Relaxed structures from a DFT study of interstitial O near the interface of amorphous Al2O3 on amorphous InGaZn4O7

They can include metastable forms and reference structures, such as a clean host or a free molecule. Learned potentials proposed many of the starting structures, and made any amorphous part.

A periodic cell (Al52Ga11In11O156Zn44), relaxed in r2SCAN:
274
Lattice="11 0 0 0 11 0 0 0 25.5228" pbc="T T T"
O 2.226 0.305 0.038
Al 3.65 1.348 0.061
Zn 3.568 4.359 0.077
Zn 0.571 1.256 0.242
O 5.545 3.954 0.173
Zn 2.317 6.898 0.285
O 8.652 7.792 0.262
Al 10.833 4.498 0.412
Zn 5.122 8.606 0.387
Ga 6.671 0.488 0.515
Zn 10.6 7.942 0.494
O 6.982 9.702 0.577
O 3.23 8.793 0.767
In 7.791 5.749 0.967
Zn 8.679 2.463 1.24
O 3.029 5.604 1.449
O 6.09 7.16 1.421
O 3.954 1.909 1.71
O 10.432 1.582 1.836
O 6.874 1.388 2.095
O 0.883 7.621 2.115
In 7.785 8.483 2.139
O 7.79 3.967 2.227
O 10.953 4.471 2.209
In 5.715 3.19 2.294
Zn 4.52 6.52 2.378
Zn 1.41 5.747 2.617
Zn 2.391 8.896 2.611
O 8.738 6.609 2.712
Zn 10.736 10.931 2.821
O 9.572 9.382 2.978
O 1.695 10.678 3.036
Ga 3.069 0.953 3.059
Zn 0.374 2.765 3.193
O 4.915 4.885 3.34
Zn 10.517 7.7 3.58
O 3.829 7.911 3.611
O 6.977 9.596 3.666
Zn 6.356 0.627 3.828
O 2.198 2.425 3.84
In 9.014 4.787 3.78
O 4.44 10.986 3.801
O 5.488 2.507 4.413
Zn 5.277 8.977 4.446
O 2.013 5.474 4.475
Ga 8.682 10.031 4.622
In 3.473 3.841 4.686
O 10.319 0.175 4.815
O 10.275 3.348 4.778
Zn 5.774 5.77 4.857
O 0.962 8.371 4.877
O 10.014 6.289 5.106
Zn 2.657 7.315 5.088
Zn 1.05 10.319 5.249
O 7.593 5.032 5.347
O 7.694 0.452 5.358
O 6.387 7.408 5.583
Zn 4.348 0.573 5.674
In 0.46 4.835 5.796
O 8.972 8.639 5.793
Zn 9.48 1.589 5.933
Ga 8.156 6.885 5.954
O 4.688 4.676 6.113
O 2.496 0.27 6.167
In 6.477 3.246 6.204
O 5.069 9.782 6.208
In 10.792 7.95 6.642
O 1.91 3.588 6.685
O 3.315 7.733 6.845
Zn 6.669 10.81 6.91
Zn 1.573 1.662 7.025
O 5.434 1.47 7.056
O 8.234 2.472 7.152
Zn 5.409 8.175 7.259
O 0.829 9.536 7.434
Zn 2.905 9.623 7.374
O 0.635 6.175 7.473
O 10.76 1.508 7.6
O 8.79 6.922 7.762
Zn 4.717 5.126 7.996
O 6.279 4.04 8.233
Zn 2.409 6.808 8.243
O 6.782 9.6 8.41
Zn 9.743 2.883 8.546
Ga 2.022 3.841 8.549
O 5.63 6.765 8.546
Zn 4.268 1.192 8.581
Zn 0.097 10.856 8.631
Zn 7.024 2.344 8.792
O 2.602 2.123 8.915
Zn 7.328 5.631 8.87
O 3.887 10.306 8.925
Zn 10.278 5.736 8.961
O 3.159 5.132 9.153
In 8.373 8.522 9.199
O 8.826 4.482 9.342
O 0.433 4.013 9.425
O 9.56 10.159 9.676
O 5.72 1.393 9.94
O 2.377 7.737 9.868
O 8.592 2.051 10.066
Zn 5.713 10.227 10.059
O 10.442 7.165 10.26
O 1.189 10.979 10.26
O 7.544 7.071 10.439
Zn 5.54 7.284 10.404
In 2.865 9.618 10.683
Ga 8.59 0.379 10.805
In 2.158 1.707 10.995
Ga 8.438 3.686 11.101
Ga 1.087 7.276 11.061
Zn 3.475 5.122 11.229
O 4.782 8.849 11.248
O 6.615 3.917 11.329
O 7.229 10.31 11.291
Ga 5.426 2.483 11.382
Zn 0.424 4.405 11.384
Zn 10.81 10.003 11.413
O 3.725 3.199 11.548
O 3.501 0.32 11.807
O 9.619 4.941 11.84
Zn 8.993 6.946 11.751
O 4.945 6.147 11.947
O 1.708 5.779 12.045
O 1.207 8.823 12.049
O 9.782 0.429 12.189
O 0.726 2.666 12.167
O 9.409 8.652 12.647
Zn 6.474 5.307 12.76
O 8.443 2.642 12.863
Zn 4.729 7.849 12.978
Zn 7.748 9.584 13.004
O 5.642 1.617 13.109
Ga 10.174 1.994 13.136
Al 4.13 0.532 13.41
O 8 6.23 13.6
Zn 0.017 8.582 13.687
Zn 9.659 5.274 13.794
O 3.005 7.527 13.873
Zn 4.284 3.279 14.007
Al 1.992 6.071 14.024
Ga 7.1 2.427 14.096
O 6.348 8.329 14.078
Zn 1.564 2.668 14.15
O 2.688 4.419 14.221
O 0.206 6.661 14.214
O 3.195 1.659 14.282
O 6.161 4.072 14.311
O 4.226 9.976 14.321
O 0.194 1.234 14.414
O 10.489 3.706 14.39
O 7.202 10.656 14.57
O 1.235 9.62 14.835
Al 2.855 8.916 14.935
Al 7.563 7.31 14.958
Al 5.795 9.759 15.224
Al 0.349 10.983 15.553
O 7.786 1.898 15.742
O 9.05 7.788 15.83
O 9.689 10.401 15.933
Al 8.118 0.19 15.95
Al 5.863 4.773 16.034
O 4.306 5.678 15.988
O 1.796 6.012 15.986
Al 0.147 6.708 16.043
O 4.557 3.243 16.125
Al 10.723 3.752 16.11
Al 2.936 4.415 16.135
O 1.46 3.239 16.248
O 6.771 6.376 16.197
O 5.303 0.157 16.532
O 10.081 5.399 16.582
O 3.17 8.405 16.583
O 6.419 8.916 16.662
O 7.364 4.15 16.968
Al 9.701 8.953 16.959
O 0.865 0.519 17.067
Al 4.799 1.782 17.069
O 0.306 8.191 17.055
O 9.817 2.845 17.248
Al 3.454 6.482 17.374
Al 1.578 1.985 17.525
Al 7.925 2.517 17.52
Al 8.519 5.36 17.535
O 7.718 0.061 17.704
Al 6.384 7.455 17.756
Al 1.895 8.644 17.816
O 3.254 1.526 17.915
O 3.022 4.71 17.926
Al 6.068 10.265 17.947
O 6.119 2.328 18.179
O 4.976 6.555 18.391
O 7.738 6.594 18.545
O 2.373 7.179 18.61
O 9.431 9.433 18.652
O 2.204 10.025 18.823
O 1.055 2.927 18.919
O 5.906 8.828 19.002
O 8.743 1.912 19.116
Al 10.162 3.074 19.113
O 9.138 4.575 19.086
Al 8.916 0.149 19.233
Al 3.301 0.347 19.235
O 5.058 0.119 19.337
Al 2.438 4.175 19.483
Al 5.695 3.099 19.689
O 6.392 4.699 20.037
Al 5.128 5.94 20.035
O 3.891 3.094 20.094
O 1.058 5.283 20.082
O 0.669 8.396 20.102
Al 9.943 8.508 20.056
Al 8.143 5.602 20.153
O 10.658 0.245 20.257
Al 1.943 6.946 20.312
Al 1.162 10.117 20.402
O 9.261 7.006 20.46
Al 4.925 8.692 20.468
O 7.732 10.775 20.541
O 3.51 5.586 20.621
O 2.413 0.417 20.77
Al 6.09 0.329 20.879
O 3.209 8.374 20.939
O 10.504 3.03 20.952
O 5.891 2.066 21.111
O 5.774 7.223 21.087
Al 0.476 4.394 21.477
Al 10.732 1.43 21.66
O 9.514 9.183 21.652
O 5.273 9.939 21.654
Al 4.254 2.598 21.811
O 8.38 5.483 21.999
O 2.103 3.793 22.061
O 1.751 6.643 22.138
Al 8.989 7.245 22.196
Al 8.388 10.462 22.218
O 0.965 9.998 22.338
O 9.225 1.101 22.511
Al 3.235 5.348 22.49
Al 2.34 0.288 22.558
O 3.965 1.109 22.723
Al 2.858 8.105 22.711
O 4.645 4.052 22.778
O 6.812 0.32 22.944
O 1.071 1.577 22.934
Al 5.857 7.43 22.904
O 10.71 4.831 23.047
O 7.588 7.936 22.99
O 4.138 6.897 23.084
O 10.377 7.486 23.308
O 7.476 3.339 23.405
Al 10.598 9.3 23.372
Al 5.051 10.57 23.383
Al 7.887 1.639 23.526
Al 8.822 4.634 23.507
O 3.233 9.849 23.495
Al 0.753 6.338 23.68
Al 1.704 3.22 23.775
O 6.221 5.899 23.849
O 8.941 9.932 23.897
Al 5.958 4.126 23.97
O 2.297 5.107 24.113
O 5.728 8.897 24.083
O 1.881 7.872 24.23
O 7.542 5.732 24.418
Al 7.729 8.84 24.581
O 3.143 2.72 24.692
Al 2.134 9.568 25.027
O 5.074 0.431 25.076
O 0.304 9.595 25.081
O 8.039 1.43 25.248
O 0.591 3.107 25.187
O 9.185 4.353 25.357
O 0.328 6.122 25.461

A periodic cell (Al52Ga11In11O156Zn44), relaxed in r2SCAN:
274
Lattice="11 0 0 0 11 0 0 0 25.5228" pbc="T T T"
O 2.196 0.374 0.042
Al 3.643 1.403 0.062
Zn 0.521 1.302 0.223
O 5.59 3.962 0.168
O 8.58 7.724 0.152
Zn 4.946 8.291 0.24
Al 10.68 4.56 0.335
Zn 2.338 6.931 0.277
Ga 6.669 0.505 0.516
Zn 10.536 7.899 0.497
O 7.171 9.789 0.558
In 7.564 5.798 0.691
O 3.157 8.844 0.824
Zn 8.618 2.317 1.425
O 2.955 5.578 1.483
O 6.028 7.168 1.47
O 3.973 1.9 1.723
O 10.413 1.558 1.847
O 6.88 1.377 2.123
O 7.765 3.987 2.088
O 10.837 4.457 2.127
O 0.808 7.617 2.116
In 7.725 8.469 2.105
In 5.708 3.204 2.282
Zn 4.431 6.507 2.411
Zn 1.318 5.722 2.562
O 8.688 6.617 2.585
Zn 2.325 8.875 2.643
Zn 10.705 10.897 2.814
Ga 3.048 0.954 3.047
O 9.52 9.373 2.972
O 1.664 10.681 3.053
Zn 0.334 2.786 3.171
O 4.878 4.876 3.34
Zn 10.445 7.684 3.553
O 3.779 7.905 3.637
In 8.944 4.827 3.654
O 6.935 9.585 3.659
Zn 6.311 0.623 3.845
O 2.157 2.427 3.812
O 4.398 10.988 3.826
O 5.495 2.509 4.392
O 1.932 5.465 4.444
Zn 5.242 8.968 4.438
Ga 8.635 10.014 4.612
O 10.203 3.374 4.714
In 3.419 3.853 4.658
O 10.283 0.166 4.809
Zn 5.739 5.758 4.849
O 0.923 8.383 4.859
O 9.946 6.311 5.064
Zn 2.595 7.29 5.09
Zn 1.039 10.332 5.191
O 7.562 5.017 5.291
O 7.664 0.439 5.363
O 6.354 7.39 5.583
Zn 4.304 0.546 5.697
In 0.378 4.829 5.761
O 8.918 8.649 5.824
Zn 9.435 1.571 5.92
Ga 8.129 6.865 5.927
O 4.638 4.661 6.101
O 2.45 0.247 6.182
In 6.455 3.241 6.179
O 5.048 9.763 6.214
In 10.76 7.962 6.611
O 1.837 3.581 6.664
O 3.269 7.718 6.842
Zn 6.641 10.794 6.911
O 5.408 1.463 7.047
Zn 1.527 1.654 7.013
O 8.212 2.477 7.143
Zn 5.356 8.149 7.243
O 0.586 6.171 7.439
Zn 2.848 9.604 7.396
O 0.799 9.492 7.487
O 10.72 1.487 7.6
O 8.741 6.884 7.749
Zn 4.686 5.12 7.981
O 6.255 4.038 8.213
Zn 2.354 6.798 8.237
O 6.764 9.618 8.434
Zn 9.715 2.874 8.539
Ga 1.986 3.834 8.522
O 5.601 6.758 8.542
Zn 4.246 1.182 8.573
Zn 0.065 10.845 8.637
Zn 7.003 2.341 8.777
Zn 7.306 5.625 8.847
O 2.579 2.121 8.899
Zn 10.251 5.729 8.94
O 3.863 10.299 8.927
O 3.125 5.12 9.138
In 8.354 8.507 9.154
O 8.801 4.474 9.343
O 0.406 4.01 9.414
O 9.529 10.14 9.695
O 5.7 1.393 9.932
O 2.387 7.715 9.875
O 8.571 2.041 10.069
Zn 5.705 10.23 10.074
O 10.44 7.147 10.252
O 1.177 10.971 10.26
O 7.532 7.079 10.43
Zn 5.525 7.283 10.396
In 2.854 9.609 10.687
Ga 8.569 0.372 10.82
In 2.158 1.699 10.978
Ga 8.433 3.682 11.096
Ga 1.083 7.261 11.055
Zn 3.473 5.112 11.209
O 6.613 3.904 11.345
O 4.775 8.845 11.256
Ga 5.423 2.473 11.381
Zn 0.413 4.401 11.368
Zn 10.796 9.988 11.401
O 7.184 10.361 11.353
O 3.723 3.191 11.543
Zn 8.986 6.948 11.73
O 3.491 0.314 11.819
O 9.611 4.942 11.837
O 4.942 6.138 11.943
O 1.704 5.767 12.049
O 1.192 8.81 12.043
O 9.782 0.419 12.191
O 0.733 2.665 12.157
O 9.393 8.641 12.657
Zn 6.479 5.309 12.757
O 8.463 2.646 12.878
Zn 4.737 7.84 12.979
Zn 7.735 9.574 13.023
O 5.645 1.621 13.124
Ga 10.191 1.983 13.123
Al 4.128 0.531 13.418
O 8.003 6.227 13.614
Zn 0.011 8.582 13.683
Zn 9.671 5.283 13.786
O 3.01 7.526 13.87
Zn 4.309 3.269 14.009
Al 2.005 6.067 14.004
Ga 7.116 2.425 14.1
Zn 1.581 2.69 14.131
O 6.327 8.305 14.122
O 2.731 4.43 14.222
O 0.225 6.67 14.228
O 3.202 1.664 14.295
O 6.187 4.074 14.319
O 4.225 9.982 14.337
O 0.209 1.254 14.418
O 10.539 3.734 14.381
O 7.2 10.613 14.616
O 1.237 9.618 14.826
Al 2.857 8.914 14.932
Al 7.572 7.306 14.97
Al 5.775 9.745 15.267
Al 0.375 10.996 15.544
O 7.793 1.879 15.755
O 9.032 7.835 15.846
Al 8.125 0.172 15.971
Al 5.899 4.763 16.039
O 4.361 5.694 16.007
O 1.832 5.998 15.987
O 9.719 10.429 15.953
O 4.593 3.247 16.135
Al 10.76 3.772 16.099
Al 2.972 4.427 16.131
Al 0.201 6.702 16.051
O 1.496 3.249 16.251
O 6.854 6.356 16.253
O 5.313 0.151 16.568
O 10.097 5.419 16.575
O 3.186 8.404 16.579
O 6.329 8.886 16.725
O 7.394 4.142 16.963
Al 9.742 8.968 16.958
O 0.929 0.508 17.055
Al 4.842 1.788 17.085
O 0.338 8.186 17.062
O 9.854 2.851 17.227
Al 3.513 6.483 17.393
Al 1.624 1.982 17.51
Al 7.965 2.53 17.507
Al 8.508 5.403 17.494
O 7.724 10.998 17.72
Al 6.403 7.456 17.817
Al 1.932 8.647 17.828
O 3.299 1.554 17.946
O 3.067 4.713 17.928
Al 6.066 10.238 17.996
O 6.169 2.334 18.191
O 5.015 6.542 18.452
O 7.776 6.617 18.582
O 2.436 7.186 18.616
O 9.494 9.448 18.657
O 2.275 10.038 18.819
O 1.088 2.918 18.91
O 8.793 1.885 19.083
Al 10.189 3.076 19.075
O 9.158 4.577 19.056
O 5.962 8.811 19.114
Al 8.913 0.126 19.221
Al 3.364 0.357 19.248
O 5.115 0.142 19.356
Al 2.469 4.141 19.46
Al 5.75 3.109 19.699
Al 10.035 8.523 20.043
O 3.949 3.134 20.114
O 6.444 4.708 20.054
O 1.123 5.281 20.058
Al 8.204 5.635 20.127
Al 5.168 5.929 20.102
O 0.756 8.408 20.059
O 10.738 0.233 20.3
Al 2.019 6.933 20.308
O 9.379 7.007 20.441
Al 1.238 10.127 20.38
Al 5.006 8.669 20.603
O 7.766 10.781 20.563
O 3.541 5.618 20.676
O 2.483 0.405 20.79
Al 6.127 0.35 20.914
O 10.509 3.039 20.915
O 3.278 8.366 20.988
O 5.938 2.092 21.135
O 5.751 7.162 21.264
Al 0.507 4.383 21.422
Al 10.737 1.454 21.645
O 9.603 9.209 21.637
O 5.282 9.997 21.698
Al 4.316 2.653 21.845
O 2.112 3.747 22.028
O 8.34 5.599 21.981
O 1.78 6.693 22.129
Al 9.045 7.325 22.158
Al 8.44 10.471 22.232
O 1.159 9.795 22.337
O 9.237 1.141 22.502
Al 3.176 5.31 22.483
Al 2.419 0.327 22.575
Al 2.593 8.354 22.655
O 3.994 1.187 22.764
O 4.684 4.135 22.811
O 1.07 1.519 22.915
O 10.701 4.855 22.937
O 7.664 8.056 22.935
O 6.856 0.327 22.981
Al 6.061 7.271 23.082
Al 8.87 4.652 23.349
O 4.184 6.843 23.295
O 10.4 7.49 23.3
O 7.528 3.393 23.354
Al 10.653 9.284 23.41
Al 5.103 10.561 23.441
Al 7.91 1.681 23.541
O 3.28 9.912 23.56
Al 0.764 6.343 23.67
Al 1.652 3.24 23.785
O 9.024 9.97 23.888
Al 6.045 4.259 23.983
O 2.179 5.081 24.03
O 6.683 5.889 24.097
O 5.799 8.869 24.122
O 1.847 7.932 24.219
Al 7.76 8.923 24.577
O 3.066 2.799 24.759
O 4.199 6.596 24.766
O 5.075 0.465 25.088
O 0.38 3.129 25.076
O 9.06 4.715 25.134
O 0.292 9.616 25.12
Al 2.117 9.618 25.096
O 8.019 1.522 25.266
O 0.341 6.136 25.441
Zn 3.633 4.516 25.509

A periodic cell (Al52Ga11In11O156Zn44), relaxed in r2SCAN:
274
Lattice="11 0 0 0 11 0 0 0 25.5228" pbc="T T T"
Al 3.647 1.348 0.013
O 5.6 3.754 0.139
Zn 0.559 1.335 0.172
Zn 3.7 4.348 0.153
Zn 2.229 6.447 0.227
O 8.635 7.723 0.168
Zn 4.89 8.173 0.232
Al 10.722 4.545 0.378
Ga 6.686 0.509 0.494
O 4.072 6.37 0.515
Zn 10.585 7.916 0.468
O 7.257 9.819 0.549
In 7.619 5.837 0.649
O 3.291 9.079 0.842
Zn 8.618 2.37 1.388
O 2.3 4.864 1.417
O 6.194 7.226 1.541
O 3.953 1.848 1.692
O 10.434 1.592 1.811
O 6.904 1.383 2.11
O 7.737 4.056 2.058
O 0.849 7.589 2.12
In 7.797 8.529 2.1
O 10.676 4.464 2.185
In 5.717 3.19 2.257
Zn 4.499 6.556 2.387
Zn 2.379 8.857 2.531
Zn 1.199 5.731 2.696
O 8.796 6.711 2.69
Zn 10.711 10.945 2.767
Ga 3.048 0.937 3.025
O 9.554 9.427 2.981
O 1.667 10.655 3.043
Zn 0.323 2.798 3.171
O 4.784 4.879 3.276
Zn 10.439 7.696 3.546
In 8.937 4.841 3.643
O 3.788 7.887 3.637
O 6.962 9.645 3.668
Zn 6.31 0.637 3.834
O 2.138 2.392 3.829
O 4.394 0.001 3.855
O 5.544 2.52 4.342
Zn 5.284 8.943 4.412
O 1.89 5.482 4.516
In 3.365 3.867 4.618
Ga 8.668 10.045 4.618
O 10.181 3.351 4.744
O 10.301 0.197 4.801
Zn 5.707 5.74 4.8
O 0.891 8.376 4.879
O 9.925 6.292 5.147
Zn 2.586 7.324 5.093
Zn 1.066 10.329 5.077
O 7.524 5.01 5.251
O 7.697 0.479 5.376
O 6.324 7.371 5.564
Zn 4.26 0.481 5.727
In 0.334 4.805 5.819
O 8.896 8.662 5.818
Zn 9.44 1.599 5.912
Ga 8.107 6.867 5.909
In 6.441 3.233 6.144
O 4.618 4.635 6.06
O 2.404 0.18 6.207
O 5.113 9.753 6.18
In 10.726 7.945 6.621
O 1.812 3.555 6.671
O 3.267 7.742 6.857
Zn 6.655 10.806 6.905
O 5.383 1.454 7.02
Zn 1.511 1.629 7.011
O 8.196 2.48 7.146
Zn 5.338 8.172 7.251
O 0.576 6.164 7.477
Zn 2.733 9.58 7.472
O 10.692 1.476 7.593
O 0.749 9.407 7.611
O 8.7 6.892 7.744
Zn 4.67 5.118 7.937
O 6.255 4.053 8.174
Zn 2.34 6.791 8.242
O 6.731 9.602 8.425
Ga 1.983 3.814 8.526
O 5.582 6.752 8.52
Zn 4.238 1.173 8.569
Zn 9.726 2.872 8.564
Zn 0.031 10.844 8.65
Zn 6.995 2.367 8.777
Zn 7.302 5.634 8.831
O 2.559 2.091 8.882
O 3.849 10.286 8.923
Zn 10.246 5.727 8.964
O 3.126 5.108 9.113
In 8.344 8.508 9.157
O 8.79 4.478 9.335
O 0.398 3.987 9.418
O 9.489 10.154 9.697
O 5.696 1.406 9.913
O 2.397 7.697 9.89
O 8.555 2.051 10.063
Zn 5.688 10.227 10.078
O 10.423 7.155 10.26
O 1.159 10.968 10.264
O 7.514 7.075 10.419
Zn 5.503 7.267 10.386
In 2.839 9.602 10.701
Ga 8.546 0.388 10.829
In 2.145 1.694 10.979
Ga 8.418 3.685 11.105
Ga 1.071 7.262 11.058
Zn 3.46 5.112 11.213
O 4.771 8.838 11.244
O 6.595 3.914 11.327
Ga 5.405 2.481 11.375
Zn 0.409 4.397 11.378
Zn 10.77 9.987 11.412
O 7.16 10.373 11.351
O 3.7 3.187 11.483
Zn 8.964 6.954 11.739
O 3.499 0.311 11.803
O 9.604 4.942 11.83
O 4.934 6.14 11.937
O 1.697 5.765 12.04
O 1.183 8.815 12.037
O 9.768 0.436 12.186
O 0.725 2.664 12.156
O 9.392 8.663 12.636
Zn 6.466 5.306 12.764
O 8.45 2.65 12.867
Zn 4.742 7.843 12.985
Zn 7.729 9.584 13.023
O 5.638 1.633 13.11
Ga 10.182 1.996 13.132
Al 4.131 0.53 13.408
O 8.002 6.239 13.594
Zn 0.002 8.589 13.69
Zn 9.666 5.282 13.787
O 3.007 7.531 13.859
Al 2 6.069 14.011
Ga 7.113 2.426 14.105
Zn 1.581 2.687 14.139
Zn 4.317 3.261 14.064
O 6.344 8.325 14.102
O 2.732 4.427 14.209
O 0.21 6.673 14.203
O 3.2 1.66 14.278
O 6.189 4.078 14.323
O 4.233 9.983 14.328
O 0.213 1.245 14.402
O 10.521 3.724 14.382
O 7.203 10.646 14.599
O 1.242 9.622 14.822
Al 2.861 8.915 14.932
Al 7.58 7.315 14.965
Al 5.788 9.764 15.264
Al 0.376 -0.001 15.545
O 7.805 1.894 15.749
O 9.07 7.82 15.818
O 9.719 10.42 15.937
Al 8.134 0.185 15.967
O 4.347 5.697 15.995
O 1.806 5.998 15.955
Al 0.175 6.715 16.035
O 4.596 3.246 16.145
Al 10.761 3.768 16.104
Al 2.956 4.446 16.132
Al 5.9 4.779 16.052
O 1.499 3.25 16.245
O 6.827 6.375 16.224
O 5.326 0.155 16.563
O 10.103 5.412 16.573
O 3.195 8.411 16.576
O 6.397 8.906 16.7
O 7.397 4.151 16.975
Al 9.742 8.965 16.956
O 0.916 0.532 17.05
Al 4.84 1.786 17.102
O 0.343 8.19 17.058
O 9.853 2.856 17.235
Al 3.536 6.492 17.409
Al 1.628 1.994 17.526
Al 7.962 2.524 17.524
Al 8.551 5.363 17.536
O 7.746 0.033 17.715
Al 6.437 7.462 17.797
Al 1.936 8.655 17.827
O 3.296 1.535 17.943
O 3.069 4.731 17.918
Al 6.094 10.254 17.992
O 6.169 2.328 18.2
O 5.048 6.541 18.428
O 7.8 6.605 18.562
O 2.443 7.199 18.618
O 9.483 9.432 18.651
O 2.238 10.043 18.829
O 1.101 2.945 18.914
O 8.789 1.905 19.098
Al 10.204 3.071 19.096
O 9.181 4.574 19.085
O 5.99 8.816 19.075
Al 8.95 0.142 19.241
Al 3.347 0.344 19.262
O 5.105 0.125 19.356
Al 2.525 4.188 19.482
Al 5.756 3.084 19.724
O 6.473 4.68 20.046
Al 10.02 8.493 20.036
O 3.956 3.103 20.102
O 1.157 5.301 20.073
Al 5.213 5.923 20.079
O 0.747 8.414 20.116
Al 8.199 5.623 20.152
O 10.694 0.252 20.255
Al 2.047 6.975 20.33
Al 1.201 10.142 20.418
O 9.377 6.976 20.453
O 3.585 5.584 20.632
Al 5.059 8.638 20.579
O 7.763 10.803 20.552
O 2.463 0.415 20.799
Al 6.119 0.334 20.91
O 10.541 3.028 20.931
O 3.327 8.343 20.974
O 5.919 2.065 21.158
O 5.894 7.149 21.178
Al 0.582 4.352 21.411
O 9.528 9.177 21.608
Al 10.766 1.432 21.662
O 5.332 9.95 21.701
Al 4.267 2.624 21.854
O 2.202 3.761 22.037
O 8.36 5.576 22.026
O 1.841 6.689 22.139
Al 9.041 7.322 22.17
Al 8.435 10.478 22.218
O 0.98 10.043 22.356
O 9.254 1.127 22.504
Al 3.308 5.338 22.505
Al 2.368 0.304 22.601
O 3.978 1.131 22.772
O 4.734 4.089 22.804
Al 2.986 8.07 22.767
O 1.087 1.613 22.924
O 10.775 4.843 22.921
O 6.869 0.308 22.993
O 7.656 7.96 23.014
O 4.242 6.835 23.119
Al 6.015 7.21 23.081
Al 8.961 4.595 23.331
O 10.454 7.511 23.257
O 7.579 3.384 23.356
Al 10.653 9.315 23.382
Al 5.1 10.524 23.435
Al 7.926 1.665 23.536
O 3.277 9.815 23.5
Al 0.788 6.347 23.601
Al 1.69 3.263 23.781
O 9.022 9.948 23.872
Al 6.067 4.196 23.989
O 2.245 5.102 24.049
O 6.562 5.864 24.216
O 5.785 8.826 24.171
O 2.009 7.806 24.332
Al 7.76 8.9 24.58
O 3.094 2.765 24.73
O 5.094 0.434 25.072
O 0.404 3.153 25.075
O 9.111 4.716 25.124
O 0.343 9.521 25.087
Al 2.171 9.547 25.066
O 8.046 1.527 25.261
O 2.173 0.357 25.422
O 0.312 6.139 25.395
